Relaxed structures from a DFT study of these cases:
- Mo in place of one Sc atom 0.2 Å below the Al/Sc-terminated Al3Sc(111) surface
- Mo in place of one Sc atom 2.6 Å below the Al/Sc-terminated Al3Sc(111) surface
- Mo in place of one Sc atom 4.9 Å below the Al/Sc-terminated Al3Sc(111) surface

They can include metastable forms, forms that only their symmetry keeps from distorting, and reference structures, such as a clean host or a free molecule. Many lattices were held, and may come from another functional. Learned potentials proposed many of the starting structures, and made any amorphous part.

A slab (54 Al, 1 Mo and 17 Sc atoms), relaxed in rev-vdW-DF2 with the first 24 atoms held:
72
Lattice="10.0212 0 0 -5.0106 8.6786 0 0 0 25.3" pbc="T T F"
Sc 3.34 0 5.5
Al 8.351 0 5.5
Al 0.835 1.446 5.5
Al 5.846 1.446 5.5
Sc -1.67 2.893 5.5
Al 3.34 2.893 5.5
Al 0.835 4.339 5.5
Al 5.846 4.339 5.5
Al -1.67 5.786 5.5
Sc 3.34 5.786 5.5
Al -4.176 7.232 5.5
Al 0.835 7.232 5.5
Al 1.67 0 7.862
Sc 6.681 0 7.862
Al -0.835 1.446 7.862
Al 4.176 1.446 7.862
Sc 1.67 2.893 7.862
Al 6.681 2.893 7.862
Al -0.835 4.339 7.862
Al 4.175 4.339 7.862
Sc -3.34 5.786 7.862
Al 1.67 5.786 7.862
Al -0.835 7.232 7.862
Al 4.175 7.232 7.862
Sc 0.001 0.003 10.232
Al 5.015 -0.001 10.24
Al 2.503 1.45 10.24
Al 7.52 1.452 10.234
Al 0.007 2.893 10.246
Sc 5.01 2.893 10.227
Al -2.506 4.345 10.24
Al 2.508 4.345 10.235
Sc 0.003 5.788 10.232
Al 5.016 5.788 10.24
Al -2.506 7.231 10.238
Al 2.503 7.238 10.246
Sc 3.344 0.006 12.625
Al 0.825 1.443 12.609
Al 5.85 1.445 12.592
Sc -1.672 2.895 12.627
Al 3.337 2.896 12.593
Al 0.83 4.34 12.603
Al 5.846 4.339 12.596
Al -1.669 5.789 12.601
Sc 3.343 5.785 12.627
Al -4.174 7.235 12.601
Al 0.836 7.222 12.609
Al 3.342 8.675 12.601
Al 1.697 0.004 15.008
Sc 6.685 0 14.952
Al 4.173 1.441 14.973
Al -0.844 1.47 15.007
Sc 1.668 2.896 14.952
Al 6.695 2.892 14.971
Al -0.844 4.318 15.012
Al 4.169 4.351 14.971
Sc -3.338 5.79 14.952
Al 1.696 5.79 15.007
Al 4.162 7.214 15.012
Al -0.844 7.256 15.008
Mo 5.013 2.896 16.974
Sc 0.006 0.008 17.282
Sc 0.005 5.794 17.282
Al 5.004 0.083 17.499
Al 2.582 1.481 17.5
Al 7.456 1.506 17.498
Al -0.027 2.899 17.493
Al 2.588 4.316 17.498
Al 7.456 4.281 17.486
Al 4.991 5.704 17.487
Al 2.526 7.211 17.493
Al -2.483 7.269 17.503

A slab (54 Al, 1 Mo and 17 Sc atoms), relaxed in rev-vdW-DF2 with the first 24 atoms held:
72
Lattice="10.0212 0 0 -5.0106 8.6786 0 0 0 25.3" pbc="T T F"
Sc 3.34 0 5.5
Al 8.351 0 5.5
Al 0.835 1.446 5.5
Al 5.846 1.446 5.5
Sc -1.67 2.893 5.5
Al 3.34 2.893 5.5
Al 0.835 4.339 5.5
Al 5.846 4.339 5.5
Al -1.67 5.786 5.5
Sc 3.34 5.786 5.5
Al -4.176 7.232 5.5
Al 0.835 7.232 5.5
Al 1.67 0 7.862
Sc 6.681 0 7.862
Al -0.835 1.446 7.862
Al 4.176 1.446 7.862
Sc 1.67 2.893 7.862
Al 6.681 2.893 7.862
Al -0.835 4.339 7.862
Al 4.175 4.339 7.862
Sc -3.34 5.786 7.862
Al 1.67 5.786 7.862
Al -0.835 7.232 7.862
Al 4.175 7.232 7.862
Al 5.018 0.005 10.237
Al 7.517 1.445 10.236
Al 2.506 1.456 10.237
Al 0.007 2.893 10.236
Sc 5.015 2.901 10.245
Al 2.504 4.34 10.236
Al -2.512 4.351 10.234
Sc -0.004 5.789 10.247
Al 5.024 5.786 10.234
Al -2.507 7.23 10.232
Al 2.501 7.238 10.236
Sc -5.006 8.677 10.247
Sc 3.343 0.005 12.599
Al 8.363 0.003 12.612
Al 0.826 1.441 12.618
Al 5.84 1.456 12.618
Sc -1.671 2.895 12.61
Al 3.35 2.893 12.618
Al 5.85 4.347 12.597
Al 0.831 4.352 12.612
Al -1.682 5.789 12.597
Sc 3.341 5.787 12.61
Al -4.167 7.224 12.597
Al 0.834 7.223 12.618
Mo 6.679 5.784 14.713
Sc 6.69 0.003 14.934
Sc 1.666 2.903 14.933
Al 4.154 1.412 15.012
Al -0.852 1.484 15.011
Al 6.709 2.959 15.002
Al -0.907 4.358 15.005
Al 4.217 4.398 15.003
Al 1.71 5.791 15.01
Al -0.899 7.223 14.997
Al 4.226 7.181 15.005
Al -3.318 8.619 14.997
Sc -0.005 0.017 17.282
Sc 5.006 2.887 17.291
Sc 0.016 5.791 17.282
Al 4.988 0.002 17.446
Al 2.516 1.429 17.445
Al -0.027 2.902 17.439
Al -2.542 4.404 17.427
Al 5.084 5.787 17.427
Al -2.537 7.178 17.427
Al 2.526 7.213 17.438
Al 7.529 1.475 17.478
Al 2.521 4.364 17.478

A slab (54 Al, 1 Mo and 17 Sc atoms), relaxed in rev-vdW-DF2 with the first 24 atoms held:
72
Lattice="10.0212 0 0 -5.0106 8.6786 0 0 0 25.3" pbc="T T F"
Sc 3.34 0 5.5
Al 8.351 0 5.5
Al 0.835 1.446 5.5
Al 5.846 1.446 5.5
Sc -1.67 2.893 5.5
Al 3.34 2.893 5.5
Al 0.835 4.339 5.5
Al 5.846 4.339 5.5
Al -1.67 5.786 5.5
Sc 3.34 5.786 5.5
Al -4.176 7.232 5.5
Al 0.835 7.232 5.5
Al 1.67 0 7.862
Sc 6.681 0 7.862
Al -0.835 1.446 7.862
Al 4.176 1.446 7.862
Sc 1.67 2.893 7.862
Al 6.681 2.893 7.862
Al -0.835 4.339 7.862
Al 4.175 4.339 7.862
Sc -3.34 5.786 7.862
Al 1.67 5.786 7.862
Al -0.835 7.232 7.862
Al 4.175 7.232 7.862
Sc 10.008 0.002 10.228
Al 7.505 1.441 10.236
Al 0.022 2.891 10.24
Sc 5.02 2.91 10.224
Al 2.506 4.328 10.236
Al -2.515 4.364 10.242
Sc 0.008 5.776 10.228
Al 5.036 5.789 10.241
Al 2.493 7.25 10.24
Al 4.992 0.002 10.261
Al 2.516 1.431 10.262
Al -2.492 7.256 10.26
Mo 3.342 0.004 12.59
Al 8.35 -0.001 12.59
Al 0.871 1.425 12.588
Al 5.807 1.424 12.586
Al 3.34 2.849 12.587
Sc 8.348 2.896 12.582
Al 0.834 4.339 12.589
Al 5.841 4.332 12.591
Al -1.671 5.833 12.582
Sc 3.343 5.785 12.582
Al -4.136 7.255 12.583
Al 0.798 7.253 12.588
Al 1.714 0.008 14.931
Sc 6.691 0.003 14.911
Al 4.156 1.416 14.934
Sc 1.665 2.905 14.911
Sc 6.674 5.778 14.914
Al -0.853 7.276 14.93
Al -0.845 1.465 14.952
Al 6.699 2.895 14.954
Al -0.843 4.32 14.963
Al 4.166 4.358 14.954
Al 1.688 5.788 14.952
Al 4.16 7.217 14.963
Sc 0.009 0.008 17.219
Sc 5.008 2.893 17.222
Sc -0.002 5.8 17.219
Al 4.98 0.001 17.415
Al 2.517 1.424 17.415
Al -0.017 2.904 17.442
Al -2.496 4.329 17.437
Al 4.993 5.791 17.439
Al 2.519 7.226 17.443
Al 7.533 1.469 17.47
Al 2.512 4.368 17.47
Al -2.487 7.269 17.454
